Relaxed structures: Fm-3m LuN(100) on P63/mmc Al5C3N(0001)

5 cells of LuN(100) on 6 of Al5C3N(0001), with [011] along [11-20]; the film is strained by +3.5% and −0.4% in the plane and −0.3% along its normal. The learned potential PET-MAD placed the film on the substrate, for up to three pairs of terminations. DFT then relaxed up to 6 Å on each side of the interface, with the rest of the substrate held and the rest of the film rigid, and the same atoms of each slab alone.

The interface (60 Al, 36 C, 50 Lu and 62 N atoms), relaxed in r2SCAN+rVV10:
208
Lattice="3.3223 0 0 0 17.263 0 0 0 56" pbc="T T F"
N 1.663 2.874 6.937
N 0.002 5.751 6.937
N 1.663 8.628 6.937
N 0.002 11.505 6.937
N 1.663 14.383 6.937
N 0.002 17.26 6.937
Al 1.663 0.956 7.076
Al 0.002 3.833 7.076
Al 1.663 6.71 7.076
Al 0.002 9.587 7.076
Al 1.663 12.464 7.076
Al 0.002 15.342 7.076
Al 1.662 2.873 8.967
Al 0.001 5.75 8.967
Al 1.662 8.628 8.967
Al 0.001 11.505 8.967
Al 1.662 14.382 8.967
Al 0.001 17.259 8.967
C 1.663 0.955 9.287
C 0.002 3.833 9.287
C 1.663 6.71 9.287
C 0.002 9.587 9.287
C 1.663 12.464 9.287
C 0.002 15.341 9.287
Al 1.661 0.959 11.199
Al 0 3.836 11.199
Al 1.661 6.714 11.199
Al 0 9.591 11.199
Al 1.661 12.468 11.199
Al 0 15.345 11.199
C 0 0 12.189
C 1.661 2.877 12.189
C 0 5.754 12.189
C 1.661 8.632 12.189
C 0 11.509 12.189
C 1.661 14.386 12.189
Al 0 1.918 13.18
Al 1.661 4.795 13.18
Al 0 7.672 13.18
Al 1.661 10.55 13.18
Al 0 13.427 13.18
Al 1.661 16.304 13.18
C 0 1.918 15.096
C 1.661 4.795 15.096
C 0 7.672 15.096
C 1.661 10.55 15.096
C 0 13.427 15.096
C 1.661 16.304 15.096
Al 0 0 15.388
Al 1.661 2.877 15.388
Al 0 5.754 15.388
Al 1.661 8.632 15.388
Al 0 11.509 15.388
Al 1.661 14.386 15.388
N 0 0 17.378
Al 0 1.918 17.378
N 1.661 2.877 17.378
Al 1.661 4.795 17.378
N 0 5.754 17.378
Al 0 7.672 17.378
N 1.661 8.632 17.378
Al 1.661 10.55 17.378
N 0 11.509 17.378
Al 0 13.427 17.378
N 1.661 14.386 17.378
Al 1.661 16.304 17.378
Al 0 0 19.368
Al 1.661 2.877 19.368
Al 0 5.754 19.368
Al 1.661 8.632 19.368
Al 0 11.509 19.368
Al 1.661 14.386 19.368
C 0 1.918 19.66
C 1.661 4.795 19.66
C 0 7.672 19.66
C 1.661 10.55 19.66
C 0 13.427 19.66
C 1.661 16.304 19.66
Al 0.027 13.354 21.541
Al 1.642 16.349 21.534
Al 0.012 1.999 21.56
Al 1.635 4.827 21.623
Al 0.021 7.67 21.636
Al 1.64 10.483 21.591
C 0.014 0.03 22.528
C 1.635 14.374 22.467
C 1.636 2.897 22.579
C 0.039 11.493 22.563
C 0.017 5.745 22.658
C 1.641 8.633 22.652
Al 3.271 15.29 23.335
Al 1.704 1.04 23.46
Al 1.749 12.39 23.552
Al 3.209 3.849 23.7
Al 1.764 6.738 23.727
Al 3.229 9.631 23.709
C 3.232 15.318 25.223
Al 1.571 14.467 25.333
Al 0.085 17.166 25.263
C 1.742 0.815 25.374
C 1.893 12.609 25.451
C 3.066 3.704 25.651
C 1.925 6.75 25.677
C 3.079 9.784 25.651
Al 1.333 2.583 26.002
Al 1.362 8.703 26.05
Al 0.261 11.75 25.966
Al 0.341 5.599 26.071
Lu 2.365 0.092 28.027
Lu 2.583 13.967 28.036
N 1.038 2.044 28.053
Lu 2.716 3.636 28.145
N 0.741 5.422 28.131
Lu 2.411 7.033 28.146
N 0.937 8.728 28.142
Lu 2.487 10.408 28.13
N 0.637 12.113 28.073
N 0.897 15.681 28.177
N 2.504 0.167 30.356
Lu 0.892 1.871 30.389
N 2.552 3.606 30.429
Lu 0.852 5.334 30.443
N 2.494 7.035 30.448
Lu 0.841 8.762 30.438
N 2.498 10.466 30.417
Lu 0.827 12.217 30.372
N 2.511 13.928 30.36
Lu 0.839 15.672 30.394
Lu 2.512 0.139 32.744
N 0.851 1.865 32.744
Lu 2.512 3.591 32.744
N 0.851 5.318 32.744
Lu 2.512 7.044 32.744
N 0.851 8.77 32.744
Lu 2.512 10.496 32.744
N 0.851 12.223 32.744
Lu 2.512 13.949 32.744
N 0.851 15.675 32.744
N 2.512 0.139 35.094
Lu 0.851 1.865 35.094
N 2.512 3.591 35.094
Lu 0.851 5.318 35.094
N 2.512 7.044 35.094
Lu 0.851 8.77 35.094
N 2.512 10.496 35.094
Lu 0.851 12.223 35.094
N 2.512 13.949 35.094
Lu 0.851 15.675 35.094
Lu 2.512 0.139 37.444
N 0.851 1.865 37.444
Lu 2.512 3.591 37.444
N 0.851 5.318 37.444
Lu 2.512 7.044 37.444
N 0.851 8.77 37.444
Lu 2.512 10.496 37.444
N 0.851 12.223 37.444
Lu 2.512 13.949 37.444
N 0.851 15.675 37.444
N 2.512 0.139 39.794
Lu 0.851 1.865 39.794
N 2.512 3.591 39.794
Lu 0.851 5.318 39.794
N 2.512 7.044 39.794
Lu 0.851 8.77 39.794
N 2.512 10.496 39.794
Lu 0.851 12.223 39.794
N 2.512 13.949 39.794
Lu 0.851 15.675 39.794
Lu 2.512 0.139 42.144
N 0.851 1.865 42.144
Lu 2.512 3.591 42.144
N 0.851 5.318 42.144
Lu 2.512 7.044 42.144
N 0.851 8.77 42.144
Lu 2.512 10.496 42.144
N 0.851 12.223 42.144
Lu 2.512 13.949 42.144
N 0.851 15.675 42.144
N 2.512 0.139 44.494
Lu 0.851 1.865 44.494
N 2.512 3.591 44.494
Lu 0.851 5.318 44.494
N 2.512 7.044 44.494
Lu 0.851 8.77 44.494
N 2.512 10.496 44.494
Lu 0.851 12.223 44.494
N 2.512 13.949 44.494
Lu 0.851 15.675 44.494
Lu 2.515 0.138 46.822
N 0.85 1.867 46.843
Lu 2.515 3.591 46.822
N 0.85 5.32 46.843
Lu 2.515 7.043 46.822
N 0.85 8.772 46.843
Lu 2.515 10.496 46.822
N 0.85 12.225 46.843
Lu 2.515 13.949 46.822
N 0.85 15.677 46.843
N 2.512 0.138 49.111
Lu 0.852 1.865 49.106
N 2.512 3.591 49.111
Lu 0.852 5.318 49.106
N 2.512 7.044 49.111
Lu 0.852 8.77 49.106
N 2.512 10.496 49.111
Lu 0.852 12.223 49.106
N 2.512 13.949 49.111
Lu 0.852 15.676 49.106

The strained slab of Fm-3m LuN(100) alone (50 Lu and 50 N atoms), relaxed in r2SCAN+rVV10:
100
Lattice="3.3223 0 0 0 17.263 0 0 0 34.56" pbc="T T F"
Lu 2.501 0.161 6.793
N 0.839 1.887 6.815
Lu 2.502 3.613 6.793
N 0.839 5.34 6.815
Lu 2.501 7.066 6.793
N 0.84 8.793 6.815
Lu 2.5 10.519 6.793
N 0.841 12.245 6.815
Lu 2.5 13.971 6.793
N 0.84 15.698 6.815
N 2.501 0.162 9.059
Lu 0.84 1.886 9.068
N 2.501 3.615 9.059
Lu 0.84 5.339 9.068
N 2.501 7.067 9.059
Lu 0.839 8.791 9.068
N 2.501 10.52 9.059
Lu 0.839 12.244 9.068
N 2.501 13.973 9.059
Lu 0.839 15.696 9.068
Lu 2.501 0.161 11.406
N 0.84 1.887 11.406
Lu 2.501 3.613 11.406
N 0.84 5.34 11.406
Lu 2.501 7.066 11.406
N 0.84 8.792 11.406
Lu 2.501 10.519 11.406
N 0.84 12.245 11.406
Lu 2.501 13.971 11.406
N 0.84 15.697 11.406
N 2.501 0.161 13.756
Lu 0.84 1.887 13.756
N 2.501 3.613 13.756
Lu 0.84 5.34 13.756
N 2.501 7.066 13.756
Lu 0.84 8.792 13.756
N 2.501 10.519 13.756
Lu 0.84 12.245 13.756
N 2.501 13.971 13.756
Lu 0.84 15.697 13.756
Lu 2.501 0.161 16.106
N 0.84 1.887 16.106
Lu 2.501 3.613 16.106
N 0.84 5.34 16.106
Lu 2.501 7.066 16.106
N 0.84 8.792 16.106
Lu 2.501 10.519 16.106
N 0.84 12.245 16.106
Lu 2.501 13.971 16.106
N 0.84 15.697 16.106
N 2.501 0.161 18.456
Lu 0.84 1.887 18.456
N 2.501 3.613 18.456
Lu 0.84 5.34 18.456
N 2.501 7.066 18.456
Lu 0.84 8.792 18.456
N 2.501 10.519 18.456
Lu 0.84 12.245 18.456
N 2.501 13.971 18.456
Lu 0.84 15.697 18.456
Lu 2.501 0.161 20.806
N 0.84 1.887 20.806
Lu 2.501 3.613 20.806
N 0.84 5.34 20.806
Lu 2.501 7.066 20.806
N 0.84 8.792 20.806
Lu 2.501 10.519 20.806
N 0.84 12.245 20.806
Lu 2.501 13.971 20.806
N 0.84 15.697 20.806
N 2.501 0.161 23.156
Lu 0.84 1.887 23.156
N 2.501 3.613 23.156
Lu 0.84 5.34 23.156
N 2.501 7.066 23.156
Lu 0.84 8.792 23.156
N 2.501 10.519 23.156
Lu 0.84 12.245 23.156
N 2.501 13.971 23.156
Lu 0.84 15.697 23.156
Lu 2.503 0.16 25.485
N 0.839 1.889 25.505
Lu 2.503 3.613 25.485
N 0.839 5.342 25.505
Lu 2.503 7.065 25.485
N 0.839 8.794 25.505
Lu 2.503 10.518 25.485
N 0.839 12.247 25.505
Lu 2.503 13.971 25.485
N 0.839 15.7 25.505
N 2.501 0.161 27.773
Lu 0.841 1.887 27.768
N 2.501 3.613 27.773
Lu 0.841 5.34 27.768
N 2.501 7.066 27.773
Lu 0.841 8.793 27.768
N 2.501 10.518 27.773
Lu 0.841 12.245 27.768
N 2.501 13.971 27.773
Lu 0.841 15.698 27.768

The interface (60 Al, 36 C, 50 Lu and 62 N atoms), relaxed in r2SCAN+rVV10:
208
Lattice="3.3223 0 0 0 17.263 0 0 0 56" pbc="T T F"
Al 3.322 -0.001 6.757
Al 1.661 2.876 6.757
Al 3.322 5.753 6.757
Al 1.661 8.631 6.757
Al 3.322 11.508 6.757
Al 1.661 14.385 6.757
C 3.322 1.917 7
C 1.661 4.794 7
C 3.322 7.671 7
C 1.661 10.549 7
C 3.322 13.426 7
C 1.661 16.303 7
Al 0.003 1.916 8.942
Al 1.665 4.793 8.942
Al 0.003 7.67 8.942
Al 1.665 10.547 8.942
Al 0.003 13.424 8.942
Al 1.665 16.302 8.942
C 1.662 2.875 9.949
C 0.001 5.753 9.949
C 1.662 8.63 9.949
C 0.001 11.507 9.949
C 1.662 14.384 9.949
C 0.001 17.261 9.949
Al 1.661 0.958 10.933
Al 0 3.835 10.933
Al 1.661 6.712 10.933
Al 0 9.589 10.933
Al 1.661 12.466 10.933
Al 0 15.344 10.933
C 1.661 0.959 12.847
C 0 3.836 12.847
C 1.661 6.713 12.847
C 0 9.591 12.847
C 1.661 12.468 12.847
C 0 15.345 12.847
Al 0 0 13.139
Al 1.661 2.877 13.139
Al 0 5.754 13.139
Al 1.661 8.632 13.139
Al 0 11.509 13.139
Al 1.661 14.386 13.139
N 0 0 15.13
Al 1.661 0.959 15.13
N 1.661 2.877 15.13
Al 0 3.836 15.13
N 0 5.754 15.13
Al 1.661 6.713 15.13
N 1.661 8.632 15.13
Al 0 9.591 15.13
N 0 11.509 15.13
Al 1.661 12.468 15.13
N 1.661 14.386 15.13
Al 0 15.345 15.13
Al 0 0 17.12
Al 1.661 2.877 17.12
Al 0 5.754 17.12
Al 1.661 8.632 17.12
Al 0 11.509 17.12
Al 1.661 14.386 17.12
C 1.661 0.959 17.412
C 0 3.836 17.412
C 1.661 6.713 17.412
C 0 9.591 17.412
C 1.661 12.468 17.412
C 0 15.345 17.412
Al 1.661 0.959 19.327
Al 0 3.836 19.327
Al 1.661 6.713 19.327
Al 0 9.591 19.327
Al 1.661 12.468 19.327
Al 0 15.345 19.327
C 0 0 20.319
C 1.661 2.877 20.319
C 0 5.754 20.319
C 1.661 8.632 20.319
C 0 11.509 20.319
C 1.661 14.386 20.319
Al 1.662 10.541 21.236
Al 1.663 4.79 21.313
Al 3.321 7.601 21.283
Al 3.321 13.481 21.308
Al 1.663 16.361 21.335
Al 3.32 1.917 21.44
C 1.664 10.556 23.133
C 1.667 4.832 23.195
C 3.319 7.637 23.18
C 3.319 13.443 23.239
C 1.666 16.346 23.232
C 3.318 1.924 23.441
Al 1.658 8.614 23.378
Al 0.003 11.5 23.376
Al 0.006 5.68 23.649
Al 1.657 14.482 23.58
Al 1.657 3.007 23.729
Al 0.006 17.186 23.777
Al 3.318 7.779 25.212
Al 1.665 10.528 25.224
Al 3.316 13.295 25.266
N 1.656 8.672 25.378
Al 3.316 1.948 25.503
N 0.005 11.407 25.521
N 1.655 14.232 25.627
N 0.013 5.947 25.746
N 1.653 3.034 25.779
N 0.014 17.19 25.888
Al 1.677 5.03 26.195
Al 1.68 16.08 26.213
N 1.696 5.161 28.173
N 1.697 15.715 28.172
Lu 0.037 0.154 28.312
Lu 0.049 3.405 28.317
Lu 0.048 7.019 28.257
Lu 0.039 10.449 28.253
Lu 0.062 13.806 28.287
N 1.718 8.682 28.384
N 1.71 12.164 28.387
N 1.71 1.761 28.457
N 0.05 13.91 30.54
N 0.045 0.04 30.631
Lu 1.706 1.78 30.648
N 0.047 3.525 30.58
Lu 1.706 5.241 30.563
N 0.047 6.925 30.552
Lu 1.708 8.709 30.591
N 0.047 10.427 30.593
Lu 1.71 12.129 30.601
Lu 1.707 15.621 30.574
Lu 0.047 0.062 32.933
N 1.708 1.788 32.933
Lu 0.047 3.515 32.933
N 1.708 5.241 32.933
Lu 0.047 6.967 32.933
N 1.708 8.694 32.933
Lu 0.047 10.42 32.933
N 1.708 12.146 32.933
Lu 0.047 13.872 32.933
N 1.708 15.599 32.933
N 0.047 0.062 35.283
Lu 1.708 1.788 35.283
N 0.047 3.515 35.283
Lu 1.708 5.241 35.283
N 0.047 6.967 35.283
Lu 1.708 8.694 35.283
N 0.047 10.42 35.283
Lu 1.708 12.146 35.283
N 0.047 13.872 35.283
Lu 1.708 15.599 35.283
Lu 0.047 0.062 37.633
N 1.708 1.788 37.633
Lu 0.047 3.515 37.633
N 1.708 5.241 37.633
Lu 0.047 6.967 37.633
N 1.708 8.694 37.633
Lu 0.047 10.42 37.633
N 1.708 12.146 37.633
Lu 0.047 13.872 37.633
N 1.708 15.599 37.633
N 0.047 0.062 39.983
Lu 1.708 1.788 39.983
N 0.047 3.515 39.983
Lu 1.708 5.241 39.983
N 0.047 6.967 39.983
Lu 1.708 8.694 39.983
N 0.047 10.42 39.983
Lu 1.708 12.146 39.983
N 0.047 13.872 39.983
Lu 1.708 15.599 39.983
Lu 0.047 0.062 42.333
N 1.708 1.788 42.333
Lu 0.047 3.515 42.333
N 1.708 5.241 42.333
Lu 0.047 6.967 42.333
N 1.708 8.694 42.333
Lu 0.047 10.42 42.333
N 1.708 12.146 42.333
Lu 0.047 13.872 42.333
N 1.708 15.599 42.333
N 0.047 0.062 44.683
Lu 1.708 1.788 44.683
N 0.047 3.515 44.683
Lu 1.708 5.241 44.683
N 0.047 6.967 44.683
Lu 1.708 8.694 44.683
N 0.047 10.42 44.683
Lu 1.708 12.146 44.683
N 0.047 13.872 44.683
Lu 1.708 15.599 44.683
Lu 0.049 0.062 47.011
N 1.707 1.79 47.032
Lu 0.049 3.514 47.011
N 1.707 5.243 47.032
Lu 0.049 6.967 47.011
N 1.707 8.696 47.032
Lu 0.049 10.419 47.011
N 1.707 12.148 47.032
Lu 0.049 13.872 47.011
N 1.707 15.601 47.032
N 0.047 0.062 49.3
Lu 1.709 1.789 49.295
N 0.047 3.514 49.3
Lu 1.709 5.241 49.295
N 0.047 6.967 49.3
Lu 1.709 8.694 49.295
N 0.047 10.42 49.3
Lu 1.709 12.146 49.295
N 0.047 13.872 49.3
Lu 1.709 15.599 49.295
